Relaxed structures from a DFT study of CCCH2O adsorbed on Cu(111)

They can include metastable forms and reference structures, such as a clean host or a free molecule. Learned potentials proposed many of the starting structures, and made any amorphous part.

A slab (C3Cu64H2O), relaxed in rev-vdW-DF2 with the first 32 atoms held:
70
Lattice="10.2041 0 0 -5.102 8.837 0 0 0 22.5" pbc="T T F"
Cu 1.276 0.736 6
Cu 3.826 0.736 6
Cu 6.378 0.736 6
Cu 8.929 0.736 6
Cu 0 2.946 6
Cu 2.551 2.946 6
Cu 5.102 2.946 6
Cu 7.653 2.946 6
Cu -1.276 5.155 6
Cu 1.275 5.155 6
Cu 3.826 5.155 6
Cu 6.378 5.155 6
Cu -2.551 7.364 6
Cu 0 7.364 6
Cu 2.551 7.364 6
Cu 5.102 7.364 6
Cu 0 0 8.083
Cu 2.551 0 8.083
Cu 5.102 0 8.083
Cu 7.653 0 8.083
Cu -1.276 2.209 8.083
Cu 1.275 2.209 8.083
Cu 3.826 2.209 8.083
Cu 6.378 2.209 8.083
Cu -2.551 4.418 8.083
Cu 0 4.418 8.083
Cu 2.551 4.418 8.083
Cu 5.102 4.418 8.083
Cu -3.827 6.628 8.083
Cu -1.276 6.628 8.083
Cu 1.276 6.628 8.083
Cu 3.826 6.628 8.083
Cu 2.527 1.493 10.145
Cu 5.082 1.49 10.142
Cu 3.805 3.71 10.132
Cu 6.355 3.706 10.14
Cu 2.524 5.914 10.13
Cu -3.85 8.107 10.145
Cu -1.298 8.11 10.148
Cu 1.248 8.107 10.133
Cu -0.028 1.48 10.165
Cu 7.635 1.489 10.169
Cu -1.296 3.687 10.172
Cu 1.238 3.695 10.159
Cu -2.575 5.889 10.159
Cu -0.049 5.895 10.179
Cu 5.098 5.898 10.174
Cu 3.791 8.144 10.175
Cu 1.314 0.721 12.188
Cu 6.317 0.715 12.188
Cu 3.815 0.75 12.216
Cu 7.536 2.901 12.172
Cu 0.079 2.96 12.217
Cu 2.561 2.973 12.194
Cu 5.03 2.958 12.175
Cu 1.262 5.191 12.199
Cu 3.774 5.189 12.2
Cu -2.564 7.404 12.191
Cu -0.027 7.381 12.21
Cu 2.513 7.383 12.207
Cu 5.063 7.4 12.19
Cu 8.885 0.734 12.316
Cu -1.281 5.192 12.279
Cu 6.291 5.233 12.31
C 7.453 4.441 13.619
O -0.48 1.84 13.795
C 8.144 3.566 14.208
C -1.187 2.557 14.81
H 8.411 1.855 15.414
H -0.458 3.04 15.487

A slab (C3Cu64H2O), relaxed in rev-vdW-DF2 with the first 32 atoms held:
70
Lattice="10.2041 0 0 -5.102 8.837 0 0 0 22.5" pbc="T T F"
Cu 1.276 0.736 6
Cu 3.826 0.736 6
Cu 6.378 0.736 6
Cu 8.929 0.736 6
Cu 0 2.946 6
Cu 2.551 2.946 6
Cu 5.102 2.946 6
Cu 7.653 2.946 6
Cu -1.276 5.155 6
Cu 1.275 5.155 6
Cu 3.826 5.155 6
Cu 6.378 5.155 6
Cu -2.551 7.364 6
Cu 0 7.364 6
Cu 2.551 7.364 6
Cu 5.102 7.364 6
Cu 0 0 8.083
Cu 2.551 0 8.083
Cu 5.102 0 8.083
Cu 7.653 0 8.083
Cu -1.276 2.209 8.083
Cu 1.275 2.209 8.083
Cu 3.826 2.209 8.083
Cu 6.378 2.209 8.083
Cu -2.551 4.418 8.083
Cu 0 4.418 8.083
Cu 2.551 4.418 8.083
Cu 5.102 4.418 8.083
Cu -3.827 6.628 8.083
Cu -1.276 6.628 8.083
Cu 1.276 6.628 8.083
Cu 3.826 6.628 8.083
Cu -0.027 1.492 10.143
Cu 5.075 1.49 10.145
Cu 7.629 1.492 10.134
Cu 6.348 3.697 10.14
Cu 2.526 5.907 10.141
Cu 5.085 5.906 10.128
Cu -3.848 8.116 10.136
Cu 3.798 8.113 10.132
Cu 2.51 1.505 10.165
Cu -1.283 3.703 10.188
Cu 1.246 3.703 10.176
Cu 3.775 3.685 10.186
Cu -2.556 5.896 10.162
Cu -0.026 5.908 10.152
Cu -1.287 8.108 10.164
Cu 1.23 8.111 10.173
Cu 1.236 0.693 12.188
Cu 8.87 0.736 12.184
Cu 3.794 0.776 12.184
Cu 6.34 0.782 12.201
Cu -0.078 2.888 12.224
Cu 5.077 2.971 12.217
Cu 7.599 2.964 12.197
Cu 1.333 5.234 12.171
Cu 3.844 5.196 12.19
Cu 6.346 5.171 12.202
Cu -2.612 7.392 12.197
Cu 2.549 7.426 12.189
Cu 5.066 7.376 12.201
Cu 2.548 2.998 12.311
Cu -1.337 5.182 12.277
Cu -0.053 7.448 12.326
C 0.039 6.035 13.637
O 1.187 2.794 13.796
C 0.466 5.013 14.238
C 0.919 3.752 14.826
H 1.834 3.926 15.424
H 0.145 3.347 15.504

A slab (C3Cu64H2O), relaxed in rev-vdW-DF2 with the first 32 atoms held:
70
Lattice="10.2041 0 0 -5.102 8.837 0 0 0 22.5" pbc="T T F"
Cu 1.276 0.736 6
Cu 3.826 0.736 6
Cu 6.378 0.736 6
Cu 8.929 0.736 6
Cu 0 2.946 6
Cu 2.551 2.946 6
Cu 5.102 2.946 6
Cu 7.653 2.946 6
Cu -1.276 5.155 6
Cu 1.275 5.155 6
Cu 3.826 5.155 6
Cu 6.378 5.155 6
Cu -2.551 7.364 6
Cu 0 7.364 6
Cu 2.551 7.364 6
Cu 5.102 7.364 6
Cu 0 0 8.083
Cu 2.551 0 8.083
Cu 5.102 0 8.083
Cu 7.653 0 8.083
Cu -1.276 2.209 8.083
Cu 1.275 2.209 8.083
Cu 3.826 2.209 8.083
Cu 6.378 2.209 8.083
Cu -2.551 4.418 8.083
Cu 0 4.418 8.083
Cu 2.551 4.418 8.083
Cu 5.102 4.418 8.083
Cu -3.827 6.628 8.083
Cu -1.276 6.628 8.083
Cu 1.276 6.628 8.083
Cu 3.826 6.628 8.083
Cu -0.023 1.485 10.148
Cu 2.538 1.485 10.133
Cu 7.622 1.489 10.145
Cu -1.302 3.703 10.146
Cu 1.256 3.698 10.14
Cu 3.812 3.697 10.142
Cu -0.033 5.912 10.133
Cu -1.296 8.113 10.126
Cu 5.076 1.511 10.175
Cu 6.343 3.706 10.155
Cu -2.601 5.897 10.175
Cu 2.532 5.911 10.167
Cu 5.073 5.913 10.174
Cu -3.864 8.11 10.163
Cu 1.271 8.097 10.173
Cu 3.793 8.114 10.167
Cu 3.796 0.733 12.195
Cu 6.355 0.744 12.191
Cu 1.27 0.79 12.193
Cu 8.904 0.828 12.191
Cu 2.498 2.932 12.177
Cu -0.026 2.982 12.214
Cu 7.648 2.967 12.191
Cu 3.7 5.134 12.178
Cu -1.306 5.181 12.209
Cu 1.195 5.167 12.185
Cu -2.56 7.394 12.199
Cu -0.038 7.382 12.21
Cu 5.123 7.479 12.224
Cu 5.091 2.89 12.309
Cu 6.378 5.188 12.272
Cu 2.493 7.377 12.315
C 5.009 4.303 13.614
O 3.868 7.543 13.801
C 4.593 5.324 14.226
C 4.147 6.583 14.824
H 3.24 6.406 15.433
H 4.931 6.982 15.495

A slab (C3Cu64H2O), relaxed in rev-vdW-DF2 with the first 32 atoms held:
70
Lattice="10.2041 0 0 -5.102 8.837 0 0 0 22.5" pbc="T T F"
Cu 1.276 0.736 6
Cu 3.826 0.736 6
Cu 6.378 0.736 6
Cu 8.929 0.736 6
Cu 0 2.946 6
Cu 2.551 2.946 6
Cu 5.102 2.946 6
Cu 7.653 2.946 6
Cu -1.276 5.155 6
Cu 1.275 5.155 6
Cu 3.826 5.155 6
Cu 6.378 5.155 6
Cu -2.551 7.364 6
Cu 0 7.364 6
Cu 2.551 7.364 6
Cu 5.102 7.364 6
Cu 0 0 8.083
Cu 2.551 0 8.083
Cu 5.102 0 8.083
Cu 7.653 0 8.083
Cu -1.276 2.209 8.083
Cu 1.275 2.209 8.083
Cu 3.826 2.209 8.083
Cu 6.378 2.209 8.083
Cu -2.551 4.418 8.083
Cu 0 4.418 8.083
Cu 2.551 4.418 8.083
Cu 5.102 4.418 8.083
Cu -3.827 6.628 8.083
Cu -1.276 6.628 8.083
Cu 1.276 6.628 8.083
Cu 3.826 6.628 8.083
Cu 2.521 1.486 10.13
Cu 5.076 1.485 10.136
Cu -1.3 3.696 10.145
Cu 3.799 3.691 10.134
Cu 6.349 3.692 10.142
Cu -2.575 5.903 10.144
Cu 2.518 5.896 10.129
Cu 1.241 8.111 10.13
Cu -0.032 1.477 10.164
Cu 7.656 1.471 10.183
Cu 1.244 3.724 10.183
Cu -0.022 5.907 10.165
Cu 5.074 5.933 10.176
Cu -3.864 8.114 10.164
Cu -1.278 8.098 10.18
Cu 3.812 8.124 10.158
Cu 2.548 7.39 12.082
Cu 1.29 0.781 12.183
Cu 3.792 0.754 12.206
Cu 6.314 0.781 12.168
Cu -0.041 2.965 12.194
Cu 2.517 2.961 12.203
Cu 5.06 2.955 12.215
Cu 7.606 2.959 12.217
Cu -1.358 5.14 12.196
Cu 3.803 5.124 12.163
Cu 6.34 5.154 12.213
Cu -2.585 7.372 12.2
Cu 8.894 0.787 12.324
Cu 1.199 5.144 12.329
Cu -0.077 7.364 12.329
Cu 5.095 7.351 12.306
C 1.327 6.706 13.624
O 4.348 8.419 13.86
C 2.29 7.243 14.241
C 3.456 7.894 14.846
H 3.998 7.166 15.48
H 3.117 8.717 15.506
